Relaxed structures from a DFT study of H2S adsorbed on bare wurtzite ZnO(10-10)

They can include metastable forms and reference structures, such as a clean host or a free molecule. Learned potentials proposed many of the starting structures, and made any amorphous part.

A slab (H2O64SZn64), relaxed in r2SCAN+rVV10 with the first 64 atoms held:
131
Lattice="12.9027 0 0 0 10.3924 0 0 0 26" pbc="T T F"
O 1.611 1.972 5
O 4.837 1.972 5
O 8.062 1.972 5
O 11.288 1.972 5
O 1.611 7.168 5
O 4.837 7.168 5
O 8.062 7.168 5
O 11.288 7.168 5
Zn 1.607 0.163 5.344
Zn 4.833 0.163 5.344
Zn 8.059 0.163 5.344
Zn 11.284 0.163 5.344
Zn 1.607 5.359 5.344
Zn 4.833 5.359 5.344
Zn 8.059 5.359 5.344
Zn 11.284 5.359 5.344
Zn 3.224 2.578 5.815
Zn 6.45 2.578 5.815
Zn 9.675 2.578 5.815
Zn 12.901 2.578 5.815
Zn 3.224 7.774 5.815
Zn 6.45 7.774 5.815
Zn 9.675 7.774 5.815
Zn 12.901 7.774 5.815
O 3.22 4.541 5.964
O 6.446 4.541 5.964
O 9.671 4.541 5.964
O 12.897 4.541 5.964
O 3.22 9.737 5.964
O 6.446 9.737 5.964
O 9.671 9.737 5.964
O 12.897 9.737 5.964
O 0.003 1.941 7.765
O 3.228 1.941 7.765
O 6.454 1.941 7.765
O 9.68 1.941 7.765
O 0.003 7.137 7.765
O 3.228 7.137 7.765
O 6.454 7.137 7.765
O 9.68 7.137 7.765
Zn -0.001 5.179 7.878
Zn 3.225 5.179 7.878
Zn 6.45 5.179 7.878
Zn 9.676 5.179 7.878
Zn -0.001 10.376 7.878
Zn 3.225 10.376 7.878
Zn 6.45 10.376 7.878
Zn 9.676 10.376 7.878
Zn 1.616 2.556 8.675
Zn 4.841 2.556 8.675
Zn 8.067 2.556 8.675
Zn 11.293 2.556 8.675
Zn 1.616 7.752 8.675
Zn 4.841 7.752 8.675
Zn 8.067 7.752 8.675
Zn 11.293 7.752 8.675
O 1.612 4.53 8.758
O 4.838 4.53 8.758
O 8.064 4.53 8.758
O 11.289 4.53 8.758
O 1.612 9.726 8.758
O 4.838 9.726 8.758
O 8.064 9.726 8.758
O 11.289 9.726 8.758
O 1.615 1.941 10.564
O 4.849 1.936 10.558
O 8.065 1.933 10.56
O 11.282 1.934 10.557
Zn 1.614 5.17 10.623
Zn 4.837 5.169 10.634
Zn 8.064 5.156 10.647
Zn 11.291 5.169 10.634
O 1.613 7.129 10.551
O 4.815 7.137 10.57
O 8.066 7.129 10.565
O 11.317 7.137 10.571
Zn 4.853 10.348 10.635
Zn 8.065 10.347 10.641
Zn 11.277 10.346 10.636
Zn 1.613 10.351 10.635
Zn 3.237 2.565 11.434
Zn 6.457 2.587 11.441
Zn 9.674 2.587 11.441
Zn 12.894 2.563 11.434
Zn 6.441 7.769 11.443
Zn 9.692 7.768 11.446
O 0.013 4.526 11.55
Zn 0.039 7.793 11.496
Zn 3.189 7.795 11.491
O 9.673 9.728 11.55
O 3.234 9.754 11.523
O 12.896 9.752 11.525
O 3.214 4.528 11.554
O 6.443 4.545 11.56
O 9.685 4.545 11.559
O 6.457 9.729 11.55
O 3.254 1.922 13.353
O 6.456 1.94 13.352
O 9.672 1.938 13.351
O 12.878 1.919 13.352
Zn 3.293 5.247 13.413
Zn 12.834 5.243 13.407
O 6.444 7.137 13.362
O 9.688 7.136 13.364
O 0.043 7.168 13.376
O 3.184 7.172 13.37
Zn 6.447 5.177 13.515
Zn 9.681 5.176 13.516
Zn 0.005 10.302 13.478
Zn 3.225 10.305 13.476
Zn 6.454 10.363 13.496
Zn 9.676 10.36 13.495
Zn 1.613 2.575 13.97
Zn 11.276 2.747 13.982
Zn 4.854 2.754 13.982
Zn 8.066 2.755 13.977
Zn 11.317 7.947 13.987
Zn 4.814 7.95 13.975
Zn 8.066 7.952 13.971
O 1.613 4.475 14.268
O 4.814 4.565 14.326
O 8.064 4.565 14.321
O 11.314 4.559 14.318
O 1.616 9.738 14.263
O 4.848 9.764 14.315
O 8.065 9.762 14.315
O 11.283 9.764 14.313
Zn 1.615 7.862 14.521
H 1.61 4.94 15.162
S 1.541 6.6 16.407
H 2.86 6.655 16.659

A slab (H2O64SZn64), relaxed in r2SCAN+rVV10 with the first 64 atoms held:
131
Lattice="12.9027 0 0 0 10.3924 0 0 0 26" pbc="T T F"
O 1.611 1.972 5
O 4.837 1.972 5
O 8.062 1.972 5
O 11.288 1.972 5
O 1.611 7.168 5
O 4.837 7.168 5
O 8.062 7.168 5
O 11.288 7.168 5
Zn 1.607 0.163 5.344
Zn 4.833 0.163 5.344
Zn 8.059 0.163 5.344
Zn 11.284 0.163 5.344
Zn 1.607 5.359 5.344
Zn 4.833 5.359 5.344
Zn 8.059 5.359 5.344
Zn 11.284 5.359 5.344
Zn 3.224 2.578 5.815
Zn 6.45 2.578 5.815
Zn 9.675 2.578 5.815
Zn 12.901 2.578 5.815
Zn 3.224 7.774 5.815
Zn 6.45 7.774 5.815
Zn 9.675 7.774 5.815
Zn 12.901 7.774 5.815
O 3.22 4.541 5.964
O 6.446 4.541 5.964
O 9.671 4.541 5.964
O 12.897 4.541 5.964
O 3.22 9.737 5.964
O 6.446 9.737 5.964
O 9.671 9.737 5.964
O 12.897 9.737 5.964
O 0.003 1.941 7.765
O 3.228 1.941 7.765
O 6.454 1.941 7.765
O 9.68 1.941 7.765
O 0.003 7.137 7.765
O 3.228 7.137 7.765
O 6.454 7.137 7.765
O 9.68 7.137 7.765
Zn -0.001 5.179 7.878
Zn 3.225 5.179 7.878
Zn 6.45 5.179 7.878
Zn 9.676 5.179 7.878
Zn -0.001 10.376 7.878
Zn 3.225 10.376 7.878
Zn 6.45 10.376 7.878
Zn 9.676 10.376 7.878
Zn 1.616 2.556 8.675
Zn 4.841 2.556 8.675
Zn 8.067 2.556 8.675
Zn 11.293 2.556 8.675
Zn 1.616 7.752 8.675
Zn 4.841 7.752 8.675
Zn 8.067 7.752 8.675
Zn 11.293 7.752 8.675
O 1.612 4.53 8.758
O 4.838 4.53 8.758
O 8.064 4.53 8.758
O 11.289 4.53 8.758
O 1.612 9.726 8.758
O 4.838 9.726 8.758
O 8.064 9.726 8.758
O 11.289 9.726 8.758
O 1.614 1.941 10.564
O 4.849 1.935 10.557
O 8.066 1.933 10.56
O 11.283 1.936 10.558
Zn 1.613 5.17 10.623
Zn 4.838 5.169 10.634
Zn 8.066 5.156 10.647
Zn 11.293 5.169 10.634
O 1.615 7.129 10.551
O 4.814 7.137 10.571
O 8.065 7.129 10.565
O 11.316 7.137 10.57
Zn 4.852 10.347 10.636
Zn 8.065 10.347 10.641
Zn 11.277 10.348 10.635
Zn 1.614 10.351 10.635
Zn 3.237 2.563 11.434
Zn 6.457 2.587 11.441
Zn 9.674 2.587 11.442
Zn 12.894 2.565 11.435
Zn 6.44 7.768 11.445
Zn 9.69 7.769 11.443
Zn 0.04 7.795 11.491
Zn 3.189 7.793 11.497
O 6.457 9.728 11.549
O 3.233 9.752 11.525
O 12.895 9.754 11.524
O 0.013 4.528 11.554
O 3.214 4.527 11.55
O 6.445 4.545 11.559
O 9.687 4.545 11.56
O 9.673 9.729 11.55
O 3.253 1.919 13.352
O 6.459 1.938 13.351
O 9.675 1.94 13.352
O 12.878 1.922 13.354
Zn 3.296 5.243 13.408
Zn 12.837 5.247 13.413
O 6.443 7.136 13.364
O 9.686 7.137 13.362
O 0.043 7.172 13.37
O 3.184 7.169 13.377
Zn 6.449 5.176 13.515
Zn 9.684 5.178 13.515
Zn 0.003 10.305 13.476
Zn 3.222 10.301 13.478
Zn 6.455 10.361 13.495
Zn 9.676 10.363 13.496
Zn 1.615 2.575 13.971
Zn 4.855 2.747 13.982
Zn 8.066 2.755 13.978
Zn 11.277 2.753 13.982
Zn 4.814 7.947 13.986
Zn 8.065 7.952 13.971
Zn 11.317 7.951 13.975
O 1.615 4.475 14.268
O 4.817 4.559 14.317
O 8.067 4.565 14.321
O 11.316 4.564 14.327
O 1.612 9.737 14.263
O 4.848 9.764 14.312
O 8.066 9.762 14.315
O 11.283 9.764 14.315
Zn 1.611 7.861 14.522
H 1.621 4.94 15.162
S 1.679 6.6 16.41
H 0.353 6.63 16.635

A slab (H2O64SZn64), relaxed in r2SCAN+rVV10 with the first 64 atoms held:
131
Lattice="12.9027 0 0 0 10.3924 0 0 0 26" pbc="T T F"
O 1.611 1.972 5
O 4.837 1.972 5
O 8.062 1.972 5
O 11.288 1.972 5
O 1.611 7.168 5
O 4.837 7.168 5
O 8.062 7.168 5
O 11.288 7.168 5
Zn 1.607 0.163 5.344
Zn 4.833 0.163 5.344
Zn 8.059 0.163 5.344
Zn 11.284 0.163 5.344
Zn 1.607 5.359 5.344
Zn 4.833 5.359 5.344
Zn 8.059 5.359 5.344
Zn 11.284 5.359 5.344
Zn 3.224 2.578 5.815
Zn 6.45 2.578 5.815
Zn 9.675 2.578 5.815
Zn 12.901 2.578 5.815
Zn 3.224 7.774 5.815
Zn 6.45 7.774 5.815
Zn 9.675 7.774 5.815
Zn 12.901 7.774 5.815
O 3.22 4.541 5.964
O 6.446 4.541 5.964
O 9.671 4.541 5.964
O 12.897 4.541 5.964
O 3.22 9.737 5.964
O 6.446 9.737 5.964
O 9.671 9.737 5.964
O 12.897 9.737 5.964
O 0.003 1.941 7.765
O 3.228 1.941 7.765
O 6.454 1.941 7.765
O 9.68 1.941 7.765
O 0.003 7.137 7.765
O 3.228 7.137 7.765
O 6.454 7.137 7.765
O 9.68 7.137 7.765
Zn -0.001 5.179 7.878
Zn 3.225 5.179 7.878
Zn 6.45 5.179 7.878
Zn 9.676 5.179 7.878
Zn -0.001 10.376 7.878
Zn 3.225 10.376 7.878
Zn 6.45 10.376 7.878
Zn 9.676 10.376 7.878
Zn 1.616 2.556 8.675
Zn 4.841 2.556 8.675
Zn 8.067 2.556 8.675
Zn 11.293 2.556 8.675
Zn 1.616 7.752 8.675
Zn 4.841 7.752 8.675
Zn 8.067 7.752 8.675
Zn 11.293 7.752 8.675
O 1.612 4.53 8.758
O 4.838 4.53 8.758
O 8.064 4.53 8.758
O 11.289 4.53 8.758
O 1.612 9.726 8.758
O 4.838 9.726 8.758
O 8.064 9.726 8.758
O 11.289 9.726 8.758
O 1.615 1.933 10.551
O 4.814 1.941 10.57
O 8.065 1.933 10.565
O 11.316 1.941 10.57
Zn 1.614 5.155 10.635
Zn 4.852 5.15 10.636
Zn 8.065 5.151 10.641
Zn 11.277 5.152 10.635
O 1.614 7.137 10.564
O 4.849 7.13 10.558
O 8.066 7.129 10.56
O 11.283 7.132 10.558
Zn 1.612 10.366 10.623
Zn 4.838 10.365 10.634
Zn 8.066 10.352 10.647
Zn 11.293 10.365 10.634
Zn 6.439 2.571 11.445
Zn 9.69 2.573 11.443
Zn 3.237 7.76 11.434
Zn 6.457 7.783 11.441
Zn 9.674 7.783 11.442
Zn 12.894 7.761 11.435
Zn 0.04 2.599 11.491
Zn 3.19 2.597 11.497
O 6.457 4.532 11.549
O 3.233 4.555 11.525
O 12.895 4.557 11.524
O 9.673 4.533 11.551
O 0.013 9.724 11.555
O 3.214 9.723 11.55
O 6.445 9.741 11.559
O 9.687 9.742 11.56
Zn 3.296 0.046 13.408
Zn 12.837 0.051 13.414
O 6.443 1.94 13.364
O 9.686 1.941 13.362
O 0.044 1.976 13.37
O 3.185 1.972 13.376
O 3.253 7.115 13.352
O 6.459 7.134 13.351
O 9.675 7.136 13.352
O 12.877 7.118 13.353
Zn 0.003 5.109 13.476
Zn 3.222 5.105 13.478
Zn 6.455 5.164 13.495
Zn 9.676 5.166 13.497
Zn 6.449 10.373 13.515
Zn 9.684 10.373 13.515
Zn 4.814 2.751 13.988
Zn 8.065 2.755 13.971
Zn 11.317 2.754 13.975
Zn 1.615 7.771 13.97
Zn 4.855 7.943 13.981
Zn 11.277 7.95 13.982
Zn 8.066 7.952 13.978
O 1.611 4.541 14.263
O 4.848 4.568 14.312
O 8.066 4.565 14.316
O 11.283 4.568 14.316
O 1.614 9.671 14.269
O 4.817 9.755 14.317
O 8.067 9.761 14.321
O 11.316 9.761 14.327
Zn 1.613 2.665 14.522
H 1.617 10.134 15.164
S 1.689 1.405 16.409
H 0.373 1.474 16.671

A slab (H2O64SZn64), relaxed in r2SCAN+rVV10 with the first 64 atoms held:
131
Lattice="12.9027 0 0 0 10.3924 0 0 0 26" pbc="T T F"
O 1.611 1.972 5
O 4.837 1.972 5
O 8.062 1.972 5
O 11.288 1.972 5
O 1.611 7.168 5
O 4.837 7.168 5
O 8.062 7.168 5
O 11.288 7.168 5
Zn 1.607 0.163 5.344
Zn 4.833 0.163 5.344
Zn 8.059 0.163 5.344
Zn 11.284 0.163 5.344
Zn 1.607 5.359 5.344
Zn 4.833 5.359 5.344
Zn 8.059 5.359 5.344
Zn 11.284 5.359 5.344
Zn 3.224 2.578 5.815
Zn 6.45 2.578 5.815
Zn 9.675 2.578 5.815
Zn 12.901 2.578 5.815
Zn 3.224 7.774 5.815
Zn 6.45 7.774 5.815
Zn 9.675 7.774 5.815
Zn 12.901 7.774 5.815
O 3.22 4.541 5.964
O 6.446 4.541 5.964
O 9.671 4.541 5.964
O 12.897 4.541 5.964
O 3.22 9.737 5.964
O 6.446 9.737 5.964
O 9.671 9.737 5.964
O 12.897 9.737 5.964
O 0.003 1.941 7.765
O 3.228 1.941 7.765
O 6.454 1.941 7.765
O 9.68 1.941 7.765
O 0.003 7.137 7.765
O 3.228 7.137 7.765
O 6.454 7.137 7.765
O 9.68 7.137 7.765
Zn -0.001 5.179 7.878
Zn 3.225 5.179 7.878
Zn 6.45 5.179 7.878
Zn 9.676 5.179 7.878
Zn -0.001 10.376 7.878
Zn 3.225 10.376 7.878
Zn 6.45 10.376 7.878
Zn 9.676 10.376 7.878
Zn 1.616 2.556 8.675
Zn 4.841 2.556 8.675
Zn 8.067 2.556 8.675
Zn 11.293 2.556 8.675
Zn 1.616 7.752 8.675
Zn 4.841 7.752 8.675
Zn 8.067 7.752 8.675
Zn 11.293 7.752 8.675
O 1.612 4.53 8.758
O 4.838 4.53 8.758
O 8.064 4.53 8.758
O 11.289 4.53 8.758
O 1.612 9.726 8.758
O 4.838 9.726 8.758
O 8.064 9.726 8.758
O 11.289 9.726 8.758
O 1.59 1.941 10.569
O 4.841 1.933 10.564
O 8.092 1.941 10.571
O 11.29 1.933 10.551
Zn 1.627 5.152 10.635
Zn 4.839 5.151 10.642
Zn 8.052 5.15 10.636
Zn 11.29 5.155 10.635
O 1.623 7.132 10.558
O 4.84 7.13 10.56
O 8.056 7.131 10.558
O 11.292 7.137 10.564
Zn 1.611 10.366 10.634
Zn 4.838 10.352 10.647
Zn 8.066 10.365 10.634
Zn 11.291 10.366 10.623
Zn 3.216 2.573 11.443
Zn 6.466 2.572 11.445
Zn 0.011 7.761 11.434
Zn 3.232 7.783 11.442
Zn 6.449 7.783 11.441
Zn 9.668 7.76 11.434
Zn 9.716 2.597 11.497
Zn 12.866 2.599 11.49
O 6.447 4.532 11.549
O 0.009 4.558 11.523
O 9.671 4.556 11.525
O 3.231 4.533 11.55
O 3.217 9.742 11.56
O 6.459 9.741 11.559
O 9.69 9.723 11.55
O 12.892 9.724 11.554
Zn 9.609 0.048 13.408
Zn 0.068 0.05 13.412
O 3.219 1.941 13.362
O 6.462 1.94 13.364
O 9.721 1.973 13.378
O 12.862 1.975 13.369
O 0.028 7.118 13.353
O 3.231 7.137 13.352
O 6.447 7.135 13.351
O 9.653 7.115 13.352
Zn -0.001 5.109 13.476
Zn 9.683 5.106 13.479
Zn 3.229 5.167 13.496
Zn 6.45 5.165 13.495
Zn 3.221 10.374 13.515
Zn 6.456 10.373 13.515
Zn 1.589 2.755 13.974
Zn 4.841 2.756 13.971
Zn 8.092 2.752 13.986
Zn 11.291 7.771 13.97
Zn 1.629 7.95 13.983
Zn 8.051 7.944 13.982
Zn 4.84 7.952 13.978
O 11.293 4.541 14.263
O 1.622 4.568 14.315
O 4.839 4.566 14.315
O 8.057 4.568 14.312
O 11.29 9.671 14.267
O 1.589 9.761 14.327
O 4.838 9.762 14.321
O 8.088 9.756 14.317
Zn 11.295 2.665 14.522
H 11.287 10.137 15.161
S 11.241 1.402 16.409
H 12.567 1.431 16.623

A slab (H2O64SZn64), relaxed in r2SCAN+rVV10 with the first 64 atoms held:
131
Lattice="12.9027 0 0 0 10.3924 0 0 0 26" pbc="T T F"
O 1.611 1.972 5
O 4.837 1.972 5
O 8.062 1.972 5
O 11.288 1.972 5
O 1.611 7.168 5
O 4.837 7.168 5
O 8.062 7.168 5
O 11.288 7.168 5
Zn 1.607 0.163 5.344
Zn 4.833 0.163 5.344
Zn 8.059 0.163 5.344
Zn 11.284 0.163 5.344
Zn 1.607 5.359 5.344
Zn 4.833 5.359 5.344
Zn 8.059 5.359 5.344
Zn 11.284 5.359 5.344
Zn 3.224 2.578 5.815
Zn 6.45 2.578 5.815
Zn 9.675 2.578 5.815
Zn 12.901 2.578 5.815
Zn 3.224 7.774 5.815
Zn 6.45 7.774 5.815
Zn 9.675 7.774 5.815
Zn 12.901 7.774 5.815
O 3.22 4.541 5.964
O 6.446 4.541 5.964
O 9.671 4.541 5.964
O 12.897 4.541 5.964
O 3.22 9.737 5.964
O 6.446 9.737 5.964
O 9.671 9.737 5.964
O 12.897 9.737 5.964
O 0.003 1.941 7.765
O 3.228 1.941 7.765
O 6.454 1.941 7.765
O 9.68 1.941 7.765
O 0.003 7.137 7.765
O 3.228 7.137 7.765
O 6.454 7.137 7.765
O 9.68 7.137 7.765
Zn -0.001 5.179 7.878
Zn 3.225 5.179 7.878
Zn 6.45 5.179 7.878
Zn 9.676 5.179 7.878
Zn -0.001 10.376 7.878
Zn 3.225 10.376 7.878
Zn 6.45 10.376 7.878
Zn 9.676 10.376 7.878
Zn 1.616 2.556 8.675
Zn 4.841 2.556 8.675
Zn 8.067 2.556 8.675
Zn 11.293 2.556 8.675
Zn 1.616 7.752 8.675
Zn 4.841 7.752 8.675
Zn 8.067 7.752 8.675
Zn 11.293 7.752 8.675
O 1.612 4.53 8.758
O 4.838 4.53 8.758
O 8.064 4.53 8.758
O 11.289 4.53 8.758
O 1.612 9.726 8.758
O 4.838 9.726 8.758
O 8.064 9.726 8.758
O 11.289 9.726 8.758
O 1.59 1.941 10.569
O 4.841 1.933 10.565
O 8.092 1.941 10.571
O 11.29 1.933 10.551
Zn 1.627 5.152 10.635
Zn 4.839 5.151 10.642
Zn 8.052 5.15 10.636
Zn 11.29 5.155 10.635
O 1.623 7.132 10.558
O 4.84 7.13 10.56
O 8.056 7.131 10.558
O 11.292 7.137 10.564
Zn 1.611 10.365 10.634
Zn 4.838 10.352 10.647
Zn 8.066 10.365 10.634
Zn 11.291 10.366 10.623
Zn 3.215 2.573 11.443
Zn 6.466 2.572 11.445
Zn 0.011 7.761 11.434
Zn 3.232 7.783 11.442
Zn 6.448 7.783 11.441
Zn 9.668 7.76 11.434
Zn 9.716 2.597 11.497
Zn 12.866 2.599 11.491
O 6.447 4.532 11.549
O 0.009 4.558 11.523
O 9.671 4.555 11.525
O 3.231 4.533 11.55
O 3.217 9.742 11.56
O 6.459 9.741 11.559
O 9.69 9.723 11.55
O 12.891 9.724 11.554
Zn 9.608 0.047 13.408
Zn 0.068 0.051 13.413
O 3.219 1.941 13.362
O 6.462 1.94 13.364
O 9.721 1.973 13.377
O 12.862 1.975 13.369
O 0.028 7.118 13.353
O 3.23 7.137 13.352
O 6.447 7.134 13.351
O 9.653 7.115 13.352
Zn -0.001 5.109 13.476
Zn 9.683 5.105 13.478
Zn 3.229 5.167 13.496
Zn 6.45 5.164 13.495
Zn 3.221 10.374 13.515
Zn 6.455 10.373 13.515
Zn 1.589 2.755 13.975
Zn 4.841 2.756 13.971
Zn 8.092 2.751 13.987
Zn 11.29 7.771 13.97
Zn 1.629 7.95 13.982
Zn 8.05 7.943 13.981
Zn 4.84 7.951 13.978
O 11.293 4.54 14.263
O 1.622 4.568 14.315
O 4.839 4.566 14.315
O 8.057 4.568 14.313
O 11.29 9.67 14.268
O 1.589 9.761 14.327
O 4.838 9.761 14.321
O 8.088 9.755 14.317
Zn 11.294 2.664 14.522
H 11.285 10.135 15.162
S 11.232 1.402 16.409
H 12.558 1.427 16.628

A slab (H2O64SZn64), relaxed in r2SCAN+rVV10 with the first 64 atoms held:
131
Lattice="12.9027 0 0 0 10.3924 0 0 0 26" pbc="T T F"
O 1.611 1.972 5
O 4.837 1.972 5
O 8.062 1.972 5
O 11.288 1.972 5
O 1.611 7.168 5
O 4.837 7.168 5
O 8.062 7.168 5
O 11.288 7.168 5
Zn 1.607 0.163 5.344
Zn 4.833 0.163 5.344
Zn 8.059 0.163 5.344
Zn 11.284 0.163 5.344
Zn 1.607 5.359 5.344
Zn 4.833 5.359 5.344
Zn 8.059 5.359 5.344
Zn 11.284 5.359 5.344
Zn 3.224 2.578 5.815
Zn 6.45 2.578 5.815
Zn 9.675 2.578 5.815
Zn 12.901 2.578 5.815
Zn 3.224 7.774 5.815
Zn 6.45 7.774 5.815
Zn 9.675 7.774 5.815
Zn 12.901 7.774 5.815
O 3.22 4.541 5.964
O 6.446 4.541 5.964
O 9.671 4.541 5.964
O 12.897 4.541 5.964
O 3.22 9.737 5.964
O 6.446 9.737 5.964
O 9.671 9.737 5.964
O 12.897 9.737 5.964
O 0.003 1.941 7.765
O 3.228 1.941 7.765
O 6.454 1.941 7.765
O 9.68 1.941 7.765
O 0.003 7.137 7.765
O 3.228 7.137 7.765
O 6.454 7.137 7.765
O 9.68 7.137 7.765
Zn -0.001 5.179 7.878
Zn 3.225 5.179 7.878
Zn 6.45 5.179 7.878
Zn 9.676 5.179 7.878
Zn -0.001 10.376 7.878
Zn 3.225 10.376 7.878
Zn 6.45 10.376 7.878
Zn 9.676 10.376 7.878
Zn 1.616 2.556 8.675
Zn 4.841 2.556 8.675
Zn 8.067 2.556 8.675
Zn 11.293 2.556 8.675
Zn 1.616 7.752 8.675
Zn 4.841 7.752 8.675
Zn 8.067 7.752 8.675
Zn 11.293 7.752 8.675
O 1.612 4.53 8.758
O 4.838 4.53 8.758
O 8.064 4.53 8.758
O 11.289 4.53 8.758
O 1.612 9.726 8.758
O 4.838 9.726 8.758
O 8.064 9.726 8.758
O 11.289 9.726 8.758
O 1.614 1.941 10.564
O 4.849 1.934 10.557
O 8.066 1.933 10.56
O 11.283 1.936 10.558
Zn 1.613 5.17 10.623
Zn 4.838 5.169 10.634
Zn 8.066 5.156 10.647
Zn 11.293 5.169 10.634
O 1.615 7.129 10.551
O 4.814 7.137 10.571
O 8.065 7.129 10.565
O 11.316 7.137 10.57
Zn 4.852 10.346 10.636
Zn 8.065 10.347 10.641
Zn 11.277 10.348 10.635
Zn 1.614 10.351 10.635
Zn 3.237 2.563 11.434
Zn 6.457 2.587 11.441
Zn 9.674 2.587 11.442
Zn 12.894 2.565 11.435
Zn 6.439 7.768 11.445
Zn 9.69 7.769 11.443
O 3.214 4.527 11.55
Zn 0.039 7.795 11.491
Zn 3.189 7.793 11.497
O 6.457 9.728 11.549
O 3.233 9.752 11.525
O 12.895 9.754 11.524
O 0.013 4.528 11.554
O 6.445 4.545 11.559
O 9.687 4.545 11.56
O 9.673 9.729 11.551
O 3.252 1.919 13.352
O 6.459 1.938 13.351
O 9.675 1.94 13.352
O 12.878 1.922 13.354
Zn 3.296 5.243 13.407
Zn 12.837 5.247 13.413
O 6.443 7.136 13.364
O 9.686 7.137 13.362
O 0.043 7.172 13.37
O 3.184 7.168 13.377
Zn 6.449 5.176 13.515
Zn 9.684 5.178 13.515
Zn 0.003 10.305 13.476
Zn 3.222 10.302 13.478
Zn 6.455 10.361 13.495
Zn 9.676 10.363 13.496
Zn 1.615 2.576 13.971
Zn 4.855 2.747 13.981
Zn 8.065 2.755 13.978
Zn 11.277 2.753 13.982
Zn 4.813 7.947 13.987
Zn 8.065 7.952 13.971
Zn 11.317 7.951 13.975
O 1.615 4.475 14.269
O 4.816 4.559 14.317
O 8.067 4.565 14.321
O 11.316 4.564 14.327
O 1.611 9.736 14.263
O 4.847 9.764 14.312
O 8.066 9.762 14.315
O 11.283 9.765 14.315
Zn 1.612 7.861 14.522
H 1.62 4.941 15.163
S 1.679 6.599 16.409
H 0.355 6.633 16.637

A slab (H2O64SZn64), relaxed in r2SCAN+rVV10 with the first 64 atoms held:
131
Lattice="12.9027 0 0 0 10.3924 0 0 0 26" pbc="T T F"
O 1.611 1.972 5
O 4.837 1.972 5
O 8.062 1.972 5
O 11.288 1.972 5
O 1.611 7.168 5
O 4.837 7.168 5
O 8.062 7.168 5
O 11.288 7.168 5
Zn 1.607 0.163 5.344
Zn 4.833 0.163 5.344
Zn 8.059 0.163 5.344
Zn 11.284 0.163 5.344
Zn 1.607 5.359 5.344
Zn 4.833 5.359 5.344
Zn 8.059 5.359 5.344
Zn 11.284 5.359 5.344
Zn 3.224 2.578 5.815
Zn 6.45 2.578 5.815
Zn 9.675 2.578 5.815
Zn 12.901 2.578 5.815
Zn 3.224 7.774 5.815
Zn 6.45 7.774 5.815
Zn 9.675 7.774 5.815
Zn 12.901 7.774 5.815
O 3.22 4.541 5.964
O 6.446 4.541 5.964
O 9.671 4.541 5.964
O 12.897 4.541 5.964
O 3.22 9.737 5.964
O 6.446 9.737 5.964
O 9.671 9.737 5.964
O 12.897 9.737 5.964
O 0.003 1.941 7.765
O 3.228 1.941 7.765
O 6.454 1.941 7.765
O 9.68 1.941 7.765
O 0.003 7.137 7.765
O 3.228 7.137 7.765
O 6.454 7.137 7.765
O 9.68 7.137 7.765
Zn -0.001 5.179 7.878
Zn 3.225 5.179 7.878
Zn 6.45 5.179 7.878
Zn 9.676 5.179 7.878
Zn -0.001 10.376 7.878
Zn 3.225 10.376 7.878
Zn 6.45 10.376 7.878
Zn 9.676 10.376 7.878
Zn 1.616 2.556 8.675
Zn 4.841 2.556 8.675
Zn 8.067 2.556 8.675
Zn 11.293 2.556 8.675
Zn 1.616 7.752 8.675
Zn 4.841 7.752 8.675
Zn 8.067 7.752 8.675
Zn 11.293 7.752 8.675
O 1.612 4.53 8.758
O 4.838 4.53 8.758
O 8.064 4.53 8.758
O 11.289 4.53 8.758
O 1.612 9.726 8.758
O 4.838 9.726 8.758
O 8.064 9.726 8.758
O 11.289 9.726 8.758
O 1.624 1.934 10.558
O 4.84 1.933 10.56
O 8.057 1.936 10.558
O 11.291 1.941 10.564
Zn 1.613 5.169 10.634
Zn 4.84 5.156 10.647
Zn 8.067 5.169 10.634
Zn 11.29 5.17 10.623
O 1.588 7.137 10.571
O 4.839 7.129 10.565
O 8.09 7.137 10.569
O 11.292 7.129 10.551
Zn 1.626 10.346 10.636
Zn 4.839 10.347 10.641
Zn 8.051 10.348 10.635
Zn 11.291 10.351 10.635
Zn 0.012 2.563 11.434
Zn 3.232 2.587 11.441
Zn 6.449 2.587 11.442
Zn 9.669 2.564 11.435
Zn 3.214 7.768 11.445
Zn 6.464 7.769 11.443
O 12.891 4.527 11.55
Zn 9.716 7.796 11.49
Zn 12.866 7.793 11.497
O 3.231 9.728 11.549
O 0.008 9.752 11.525
O 9.67 9.754 11.524
O 3.219 4.545 11.559
O 6.461 4.545 11.56
O 9.69 4.528 11.554
O 6.448 9.729 11.55
O 0.027 1.919 13.352
O 3.233 1.938 13.351
O 6.45 1.94 13.352
O 9.652 1.922 13.354
Zn 0.071 5.243 13.407
Zn 9.611 5.247 13.413
O 3.218 7.136 13.364
O 6.46 7.137 13.362
O 9.719 7.171 13.368
O 12.861 7.168 13.377
Zn 3.224 5.176 13.515
Zn 6.458 5.178 13.515
Zn 9.681 10.305 13.477
Zn 12.899 10.302 13.479
Zn 3.229 10.361 13.495
Zn 6.451 10.363 13.496
Zn 11.292 2.577 13.971
Zn 1.629 2.747 13.982
Zn 4.84 2.755 13.978
Zn 8.051 2.754 13.983
Zn 1.588 7.947 13.986
Zn 4.839 7.952 13.971
Zn 8.091 7.951 13.974
O 11.292 4.476 14.268
O 1.591 4.559 14.317
O 4.841 4.565 14.321
O 8.091 4.565 14.327
O 11.289 9.736 14.263
O 1.622 9.764 14.312
O 4.84 9.762 14.315
O 8.057 9.764 14.315
Zn 11.287 7.86 14.52
H 11.296 4.944 15.162
S 11.335 6.599 16.409
H 10.007 6.625 16.614
